Relaxed structures from a DFT study of amorphous TaN

They can include metastable forms and reference structures, such as a clean host or a free molecule. Learned potentials proposed many of the starting structures, and made any amorphous part.

A host's cell (56 N and 56 Ta atoms), relaxed in r2SCAN with forces of up to 0.22 eV/Å left:
112
Lattice="11.1741 0.1449 -0.0161 0.1468 11.2452 0.08 -0.0188 0.0754 10.7747" pbc="T T T"
N 7.531 1.492 0.149
N 2.315 1.977 0.13
N 9.995 3.932 0.101
Ta 3.82 3.6 0.309
Ta 10.352 9.175 0.28
Ta 10.355 6.131 0.356
Ta 1.808 7.987 0.438
Ta 7.645 7.946 0.482
Ta 6.841 4.91 0.588
N 3.003 9.935 0.641
Ta 3.634 0.569 0.894
Ta 5.204 9.498 0.927
Ta 8.012 10.79 1.107
N 9.577 7.665 1.446
N 10.6 1.774 1.605
Ta 6.311 2.135 1.582
N 3.831 5.32 1.609
Ta 1.683 5.1 1.696
N 3.825 8.007 1.721
N 5.354 0.114 1.936
N 7.85 3.686 1.882
N 6.741 6.402 2.018
N 0.608 9.004 2.037
Ta 9.96 3.739 2.238
N 7.343 9.186 2.213
Ta 1.636 2.133 2.278
N 10.839 5.552 2.45
N 2.302 0.294 2.571
N 7.926 0.875 2.708
Ta 2.548 9.467 2.705
Ta 4.137 3.717 2.936
Ta 9.609 9.138 3.008
Ta 0.488 7.178 3.143
Ta 9.817 0.74 3.184
Ta 3.83 6.601 3.28
Ta 7.054 4.797 3.452
N 5.765 2.512 3.65
Ta 6.943 7.706 3.558
Ta 4.204 0.637 3.711
N 0.468 2.9 3.671
N 2.506 4.958 3.774
N 2.239 7.746 4.084
N 5.124 5.082 4.151
N 8.808 4.123 4.304
N 5.088 7.87 4.384
N 10.67 10.245 4.446
Ta 7.208 1.312 4.543
Ta 9.336 6.16 4.532
N 8.599 8.391 4.667
N 3.412 10.248 4.679
Ta 2.342 3.079 5.034
N 6.094 11.157 5.003
N 9.297 1.434 5.111
Ta 10.399 3.282 5.181
N 7.223 6.312 5.23
N 11.237 6.78 5.194
N 3.987 1.707 5.518
Ta 5.226 3.446 5.538
Ta 2.144 6.076 5.574
N 1.211 1.392 5.746
Ta 1.98 9.046 5.743
Ta 10.878 0.214 5.918
Ta 5.037 6.254 5.922
Ta 10.307 8.543 5.906
Ta 5.117 9.488 5.865
N 7.062 2.645 6.179
N 0.855 4.008 6.213
N 3.576 4.56 6.217
Ta 7.704 4.738 6.441
Ta 2.902 0.24 6.533
Ta 7.526 8.102 6.518
Ta 10.807 5.635 6.949
Ta 5.744 0.862 7.002
N 0.457 9.553 7.091
N 9.544 3.879 7.241
N 3.337 9.501 7.191
N 6.797 10.002 7.195
Ta 8.659 1.935 7.264
N 5.484 7.795 7.35
N 9.58 11.247 7.491
Ta 0.933 2.347 7.589
N 1.548 6.408 7.598
N 4.991 2.712 7.896
Ta 3.324 7.531 7.885
Ta 4.037 4.484 8.269
N 1.803 0.493 8.402
N 7.217 1.06 8.425
N 4.554 11.27 8.408
Ta 0.393 7.999 8.537
Ta 6.298 6.331 8.714
Ta 8.967 7.439 8.659
Ta 8.263 10.257 8.718
N 2.03 3.678 8.762
Ta 11.162 11.207 8.837
Ta 5.623 9.275 8.882
Ta 3.415 1.722 9.032
N 10.665 6.073 9.034
Ta 8.912 4.439 9.142
N 10.82 1.995 9.176
Ta 3.006 10.14 9.413
Ta 6.563 2.734 9.476
Ta 1.644 5.658 9.567
N 5.342 4.809 9.95
N 0.924 9.537 9.907
N 8.087 6.136 10.181
N 5.733 7.729 10.302
N 9.574 11.055 10.324
Ta 0.798 3.232 10.398
N 6.863 10.02 10.379
N 4.892 1.975 10.609
Ta 9.453 1.883 10.666
Ta 4.133 6.602 10.777

A host's cell (56 N and 56 Ta atoms), relaxed in r2SCAN with forces of up to 0.28 eV/Å left:
112
Lattice="10.9836 0.1176 -0.1858 0.1194 11.182 0.0872 -0.1883 0.0863 11.0105" pbc="T T T"
Ta 9.241 3.417 -0.023
Ta 7.06 5.617 0.235
N 1.508 9.723 0.204
Ta 4.521 11.015 0.218
N 8.431 10.049 0.371
N 10.129 1.499 0.612
N 2.211 5.811 0.572
Ta 1.183 0.564 0.669
Ta 4.226 5.072 0.795
N 9.544 6.242 0.798
N 5.631 1.329 0.917
Ta 1.247 4.027 1.148
Ta 5.315 7.835 1.302
Ta 8.584 8.07 1.303
Ta 3.504 2.098 1.38
N 8.074 4.112 1.436
Ta 0.536 6.841 1.544
N 10.556 8.799 1.478
Ta 6.305 3.112 1.616
N 5.72 9.785 1.562
Ta 9.889 10.732 1.684
N 3.038 11.157 1.898
Ta 7.174 11.132 2.049
N 7.02 6.901 2.071
N 1.481 2.221 2.162
Ta 1.565 9.329 2.261
N 4.416 3.743 2.409
N 4.266 6.505 2.395
Ta 9.423 5.162 2.633
Ta 10.439 2.176 2.672
N 0.543 5.087 2.752
N 8.869 0.828 2.912
N 8.282 9.463 3.093
Ta 5.915 5.448 3.215
Ta 4.568 10.4 3.168
N 1.389 7.653 3.434
N 5.938 0.603 3.605
Ta 2.083 0.859 3.719
N 6.587 3.55 3.731
N 9.268 3.403 3.93
Ta 3.546 7.665 3.899
N 2.609 9.744 4.046
Ta 4.726 2.41 4.053
Ta 7.662 1.872 4.155
Ta 8.339 7.699 4.279
N 0.172 1.153 4.614
Ta 1.053 5.966 4.551
N 9.536 6.045 4.596
Ta 9.673 10.734 4.608
N 2.737 2.539 4.676
N 5.153 9.099 4.676
N 6.687 6.5 4.928
N 3.017 5.769 4.986
Ta 7.911 4.631 5.165
N 9.776 8.731 5.25
Ta 0.931 8.82 5.318
Ta 6.567 10.63 5.437
N 0.473 4.308 5.569
Ta 10.278 2.734 5.733
Ta 4.934 5.407 5.883
Ta 3.515 9.947 5.882
Ta 2.349 3.89 6.081
Ta 5.995 7.989 6.313
Ta 0.764 0.132 6.432
Ta 3.287 1.432 6.386
N 0.861 6.992 6.364
N 5.117 11.274 6.648
N 6.307 3.992 6.698
Ta 10.254 5.582 6.677
Ta 2.997 7.099 6.816
Ta 8.486 0.658 6.892
Ta 5.948 2.045 6.87
N 1.27 2.242 6.994
N 8.279 5.471 7
Ta 8.939 9.009 7.122
N 4.268 8.65 7.378
N 3.528 4.902 7.451
N 0.506 9.541 7.532
N 9.671 2.083 7.705
N 2.706 11.053 7.65
N 5.756 6.405 7.769
Ta 8.162 3.587 7.969
N 9.707 7.235 8.055
N 4.462 2.235 8.355
Ta 0.702 7.722 8.39
N 0.641 5.313 8.534
Ta 7.654 6.705 8.488
Ta 4.61 10.47 8.525
Ta 0.222 3.21 8.619
Ta 5.32 4.573 8.701
N 8.953 10.477 8.694
N 2.722 7.079 8.903
Ta 2.564 4.984 9.349
Ta 4.781 7.58 9.311
Ta 1.649 10.344 9.252
Ta 2.803 1.958 9.521
Ta 9.784 0.992 9.616
N 0.812 1.242 9.64
Ta 7.284 9.526 9.645
N 8.199 4.992 9.694
N 8.012 2.164 9.847
Ta 10.104 5.937 9.788
N 6.038 11.074 9.809
Ta 6.09 1.977 9.858
N 3.599 9.399 9.946
Ta 10.274 9.422 10.316
N 0.285 7.458 10.473
N 6.669 7.765 10.55
N -0.09 3.973 10.59
N 5.688 3.98 10.696
Ta 2.335 8.007 10.787
N 2.858 3.562 10.881

A host's cell (56 N and 56 Ta atoms), relaxed in r2SCAN with forces of up to 0.29 eV/Å left:
112
Lattice="10.8388 -0.2124 0.128 -0.2173 11.0257 0.0145 0.1401 0.0187 11.3057" pbc="T T T"
N 4.318 10.66 0.231
Ta 9.433 3.443 0.386
N 6.933 7.533 0.423
N 1.58 9.258 0.629
N 8.005 1.909 0.66
Ta 5.816 9.306 0.848
Ta 0.123 10.953 0.817
Ta 0.389 5.725 1.036
N 10.001 7.283 1.032
N 5.473 2.121 1.295
N 5.113 4.984 1.313
Ta 1.203 2.766 1.43
N 2.216 0.778 1.511
Ta 6.867 3.73 1.457
Ta 3.969 3.443 1.674
Ta 3.438 6.479 1.736
Ta 8.217 0.127 1.881
N 2.233 4.804 1.876
Ta 3.169 9.937 1.953
N 10.453 3.715 2.208
Ta 6.285 6.467 2.24
Ta 8.482 8.21 2.2
Ta 0.591 8.305 2.335
N 10.206 0.756 2.418
N 2.634 8.064 2.728
N 0.126 6.331 3.054
Ta 5.77 1.131 3.212
Ta 9.093 4.99 3.158
N 7.061 4.739 3.322
N 4.032 2.464 3.444
N 7.809 1.562 3.499
N 1.225 2.611 3.527
N 4.564 6.319 3.503
Ta 5.801 9.349 3.5
Ta 2.547 1.045 3.649
Ta 9.864 2.311 3.724
Ta 1.191 4.736 3.838
N 7.001 7.629 3.788
N 3.988 10.42 3.823
N 9.823 8.357 3.896
Ta 10.063 10.353 3.876
N 1.247 10.291 3.976
Ta 2.489 8.7 4.696
Ta 7.154 3.116 4.763
N 8.938 6.133 5.005
N 2.011 6.532 5.034
Ta 0.009 7.07 5.049
Ta 6.984 5.837 5.235
Ta 3.922 5.865 5.248
Ta 8.17 8.483 5.195
N 10.259 0.86 5.343
Ta 7.869 0.4 5.405
Ta 4.232 2.752 5.447
N 2.673 4.124 5.422
N 5.518 4.336 5.431
N 5.933 1.409 5.495
Ta 1.083 2.622 5.653
N 2.94 1.124 5.782
Ta 4.523 10.649 5.861
N 4.005 8.488 5.972
N 6.604 9.694 6.126
Ta 1.052 10.851 6.1
Ta 9.509 4.333 6.188
N 1.122 8.683 6.21
N 8.167 2.401 6.388
N 5.408 6.471 6.476
Ta 1.498 5.234 6.817
N 8.923 8.235 7.013
N 10.532 6.068 7.194
N 7.719 5.054 7.302
Ta 5.626 8.271 7.293
Ta 9.754 1.42 7.422
N 1.195 1.709 7.618
N 4.39 3.007 7.557
Ta 5.667 4.711 7.625
N 10.27 10.356 7.622
Ta 6.228 1.817 7.716
Ta 2.758 9.04 7.715
Ta 8.171 9.951 7.806
Ta 3.373 1.05 7.911
Ta 10.702 8.217 7.925
N 9.996 3.481 8.156
Ta 8.109 6.787 8.24
N 1.884 4.494 8.78
N 4.215 8.005 8.817
Ta 8.138 3.763 9.047
N 6.969 8.577 8.98
Ta 0.795 10.952 9.019
N 7.583 1.736 9.247
N 4.681 5.294 9.33
Ta 10.734 5.317 9.273
Ta 2.842 6.369 9.327
N 2.865 10.497 9.282
Ta 0.646 2.759 9.37
Ta 3.63 3.524 9.438
N 4.822 1.634 9.588
N 9.633 7.333 9.636
Ta 5.659 7.091 10.002
Ta 9.187 0.799 10.412
Ta 8.393 8.969 10.472
N 10.249 10.035 10.533
N 1.238 6.315 10.571
Ta 0.516 8.244 10.602
Ta 3.499 8.996 10.607
Ta 3.223 0.912 10.895
N 7.696 4.291 10.949
Ta 6.34 1.174 10.963
N 3.747 6.966 11.123
Ta 8.603 6.117 11.188
N 7.327 10.602 11.184
N 3.064 2.948 11.308
N 10.923 1.778 11.357

A host's cell (56 N and 56 Ta atoms), relaxed in r2SCAN with forces of up to 0.27 eV/Å left:
112
Lattice="11.2011 -0.0872 -0.0493 -0.0884 10.9881 0.0144 -0.0546 0.0165 10.9335" pbc="T T T"
N 6.244 2.94 0.169
N 9.231 7.569 0.259
N 7.141 10.252 0.303
Ta 10.092 5.517 0.355
N 0.254 9.852 0.442
N 3.192 10.878 0.487
N 1.19 7.501 0.637
Ta 10.168 2.49 0.713
Ta 4.437 4.528 0.693
Ta 1.805 3.18 0.78
N 3.578 6.393 0.82
Ta 7.315 4.54 1.143
Ta 5.14 10.256 1.059
Ta 2.222 9.122 1.391
N 3.81 2.551 1.529
Ta 5.457 7.282 1.484
Ta 10.644 8.091 1.632
N 9.273 4.05 1.697
Ta 0.011 0.069 2.138
Ta 1.89 6.039 2.124
N 9.39 9.778 2.057
Ta 5.987 2.002 2.174
N 5.591 4.089 2.449
N 10.901 6.161 2.353
N 7.093 6.396 2.397
N 6.189 9.021 2.408
Ta 2.898 0.815 2.49
N 10.204 1.678 2.641
Ta 7.587 10.491 2.597
N 1.892 4.142 2.716
N 4.891 0.229 2.861
Ta 8.896 5.614 3.09
N 2.523 7.97 3.112
Ta 0.672 2.795 3.461
Ta 8.736 2.89 3.472
Ta 3.832 3.524 3.544
Ta 4.287 9.214 3.602
N 1.214 0.581 3.728
N 7.258 1.242 3.695
N 4.888 7.183 3.707
N 10.474 4.124 4.038
Ta 5.832 5.382 4.006
Ta 6.931 7.995 4.066
Ta 9.568 9.155 4.095
Ta 1.258 9.322 4.173
N 7.776 4.548 4.546
Ta 11.07 6.313 4.531
N 8.951 7.323 4.638
Ta 2.799 6.652 4.732
Ta 5.262 1.066 4.801
Ta 10.92 0.514 5.25
Ta 2.594 0.978 5.364
Ta 8.028 0.308 5.474
N 9.399 1.98 5.511
N 1.085 2.409 5.454
N 3.935 2.644 5.497
N 1.271 5.249 5.646
N 4.104 5.221 5.572
N 1.147 7.734 5.633
Ta 7.868 6.1 6.02
N 1.298 10.324 6.023
Ta 10.843 3.708 6.087
N 6.646 7.826 6.131
N 6.569 1.99 6.194
Ta 5.465 9.558 6.188
N 9.605 10.076 6.241
Ta 2.454 3.772 6.395
N 10.104 5.664 6.393
N 4.247 0.255 6.631
Ta 5.34 3.844 6.574
Ta 4.97 6.745 6.731
Ta 2.548 8.819 6.932
Ta 8.276 2.759 7.133
N 7.506 4.527 7.397
Ta 0.819 6.409 7.413
N 7.016 10.358 7.36
Ta 8.482 8.939 7.727
Ta 0.132 10.424 7.733
N 4.529 8.543 7.941
Ta 6.065 1.006 8.035
N 10.07 3.156 7.968
N 8.437 6.986 8.08
Ta 3.031 1.054 8.224
N 5.041 5.36 8.211
N 1.905 4.921 8.292
Ta 9.462 5.276 8.369
N 0.806 1.082 8.538
N 4.914 2.638 8.471
Ta 0.717 3.148 8.819
N 7.579 2.213 8.892
N 10.028 9.315 8.945
Ta 3.542 4.004 9.02
N 2.375 7.593 8.968
N 4.699 0.096 9.251
Ta 6.517 4.121 9.328
N 11.074 6.412 9.282
Ta 6.349 9.565 9.398
Ta 4.379 6.877 9.646
Ta 3.284 9.511 9.584
Ta 0.611 8.531 9.81
N 2.504 2.287 9.929
Ta 7.682 6.965 10.011
N 8.364 4.879 10.148
Ta 1.72 5.902 10.219
Ta 1.405 0.495 10.541
Ta 4.461 1.755 10.565
N -0.002 4.008 10.58
Ta 7.497 1.285 10.723
N 4.895 8.59 10.74
Ta 9.023 9.742 10.705
N 9.491 0.772 10.795
N 6.014 5.926 10.819
